Relaxed structures from a DFT study of Al(N(CH3)2) adsorbed on Mo(111)

They can include metastable forms and reference structures, such as a clean host or a free molecule. Learned potentials proposed many of the starting structures, and made any amorphous part.

A slab (AlC2H6Mo84N), relaxed in rev-vdW-DF2 with the first 42 atoms held:
94
Lattice="11.7814 0 0 -5.8907 10.203 0 0 0 27.5" pbc="T T F"
Mo 9.257 0.486 6
Mo 1.683 1.943 6
Mo 5.891 3.401 6
Mo -1.683 4.859 6
Mo 2.525 6.316 6
Mo 6.732 7.774 6
Mo -0.841 9.231 6
Mo 6.732 0.972 6.909
Mo -0.841 2.429 6.909
Mo 3.366 3.887 6.909
Mo 7.574 5.344 6.909
Mo 0 6.802 6.909
Mo 4.208 8.26 6.909
Mo -3.366 9.717 6.909
Mo 0 0 7.818
Mo 4.208 1.458 7.818
Mo 8.415 2.915 7.818
Mo 0.842 4.373 7.818
Mo 5.049 5.83 7.818
Mo -2.525 7.288 7.818
Mo 1.683 8.745 7.818
Mo 9.257 0.486 8.727
Mo 1.683 1.943 8.727
Mo 5.891 3.401 8.727
Mo -1.683 4.859 8.727
Mo 2.525 6.316 8.727
Mo 6.732 7.774 8.727
Mo -0.841 9.231 8.727
Mo 6.732 0.972 9.636
Mo -0.841 2.429 9.636
Mo 3.366 3.887 9.636
Mo 7.574 5.344 9.636
Mo 0 6.802 9.636
Mo 4.208 8.26 9.636
Mo -3.366 9.717 9.636
Mo 0 0 10.545
Mo 4.208 1.458 10.545
Mo 8.415 2.915 10.545
Mo 0.842 4.373 10.545
Mo 5.049 5.83 10.545
Mo -2.525 7.288 10.545
Mo 1.683 8.745 10.545
Mo 1.68 1.944 11.448
Mo 9.255 0.49 11.469
Mo 5.899 3.405 11.465
Mo -1.685 4.861 11.469
Mo 2.524 6.318 11.467
Mo 6.729 7.772 11.468
Mo -0.839 9.226 11.464
Mo 6.735 0.97 12.395
Mo -0.853 2.429 12.394
Mo 3.374 3.889 12.386
Mo 7.574 5.336 12.403
Mo -0.006 6.799 12.404
Mo 4.206 8.255 12.399
Mo -3.359 9.703 12.384
Mo 4.219 1.453 13.245
Mo 8.425 2.912 13.306
Mo 0.837 4.378 13.286
Mo 5.035 5.814 13.291
Mo -2.539 7.3 13.294
Mo 1.676 8.752 13.286
Mo 5.884 10.199 13.284
Mo 1.701 1.935 14.145
Mo 9.262 0.491 14.307
Mo 5.878 3.371 14.29
Mo -1.687 4.863 14.303
Mo 2.506 6.324 14.292
Mo 6.71 7.76 14.291
Mo -0.855 9.258 14.296
Mo 6.721 0.974 15.032
Mo 3.346 3.85 15.039
Mo 7.557 5.335 15.022
Mo -0.026 6.833 15.024
Mo 4.182 8.237 15.019
Mo -3.38 9.749 15.043
Mo -0.821 2.426 15.075
Mo 5.026 5.821 15.741
Mo -2.56 7.287 15.742
Mo 1.671 8.754 15.739
Mo 8.4 2.918 15.762
Mo 0.842 4.401 15.756
Mo 5.882 10.166 15.758
Mo 4.244 1.443 15.863
Al 1.676 1.943 16.795
N 3.254 1.634 17.887
H 3.681 3.699 18.134
H -3.022 9.765 18.138
C 3.357 0.389 18.674
C 3.819 2.749 18.672
H 4.413 0.115 18.85
H 4.9 2.604 18.85
H 2.866 0.514 19.657
H 3.316 2.822 19.654

A slab (AlC2H6Mo84N), relaxed in rev-vdW-DF2 with the first 42 atoms held:
94
Lattice="11.7814 0 0 -5.8907 10.203 0 0 0 27.5" pbc="T T F"
Mo 9.257 0.486 6
Mo 1.683 1.943 6
Mo 5.891 3.401 6
Mo -1.683 4.859 6
Mo 2.525 6.316 6
Mo 6.732 7.774 6
Mo -0.841 9.231 6
Mo 6.732 0.972 6.909
Mo -0.841 2.429 6.909
Mo 3.366 3.887 6.909
Mo 7.574 5.344 6.909
Mo 0 6.802 6.909
Mo 4.208 8.26 6.909
Mo -3.366 9.717 6.909
Mo 0 0 7.818
Mo 4.208 1.458 7.818
Mo 8.415 2.915 7.818
Mo 0.842 4.373 7.818
Mo 5.049 5.83 7.818
Mo -2.525 7.288 7.818
Mo 1.683 8.745 7.818
Mo 9.257 0.486 8.727
Mo 1.683 1.943 8.727
Mo 5.891 3.401 8.727
Mo -1.683 4.859 8.727
Mo 2.525 6.316 8.727
Mo 6.732 7.774 8.727
Mo -0.841 9.231 8.727
Mo 6.732 0.972 9.636
Mo -0.841 2.429 9.636
Mo 3.366 3.887 9.636
Mo 7.574 5.344 9.636
Mo 0 6.802 9.636
Mo 4.208 8.26 9.636
Mo -3.366 9.717 9.636
Mo 0 0 10.545
Mo 4.208 1.458 10.545
Mo 8.415 2.915 10.545
Mo 0.842 4.373 10.545
Mo 5.049 5.83 10.545
Mo -2.525 7.288 10.545
Mo 1.683 8.745 10.545
Mo -0.838 9.235 11.449
Mo 9.257 0.488 11.472
Mo 1.683 1.948 11.468
Mo 5.895 3.399 11.472
Mo -1.688 4.853 11.472
Mo 2.522 6.318 11.466
Mo 6.733 7.772 11.464
Mo 6.742 0.978 12.374
Mo -0.849 2.422 12.398
Mo 3.364 3.883 12.385
Mo 7.575 5.338 12.399
Mo -0.001 6.79 12.382
Mo 4.211 8.258 12.387
Mo -3.375 9.714 12.381
Mo 4.219 1.463 13.297
Mo 8.39 2.889 13.319
Mo 0.824 4.384 13.293
Mo 5.05 5.828 13.285
Mo -2.53 7.283 13.287
Mo 1.681 8.757 13.296
Mo -5.88 10.2 13.299
Mo -0.831 9.243 14.139
Mo 9.231 0.476 14.292
Mo 1.672 1.944 14.274
Mo 5.885 3.364 14.29
Mo -1.703 4.856 14.29
Mo 2.513 6.314 14.279
Mo 6.736 7.774 14.284
Mo -0.85 2.421 15.021
Mo 3.342 3.913 15.011
Mo 7.555 5.334 15.027
Mo 4.239 8.251 15.015
Mo -0.016 6.808 15.069
Mo -3.357 9.71 15.066
Mo 6.722 0.955 15.189
Mo 5.037 5.834 15.736
Mo 11.777 0.002 15.758
Mo 4.035 1.532 15.767
Mo 8.448 2.962 15.774
Mo 0.83 4.351 15.755
Mo -2.541 7.276 15.782
Mo 1.773 8.591 15.767
Al -0.858 9.217 16.761
N 6.267 0.445 17.465
H 4.747 1.984 17.784
H 2.102 9.35 17.805
C 7.447 0.014 18.247
C 5.67 1.555 18.239
H 8.19 0.829 18.326
H 6.378 2.399 18.328
H 5.372 1.219 19.25
H 1.261 9.893 19.263
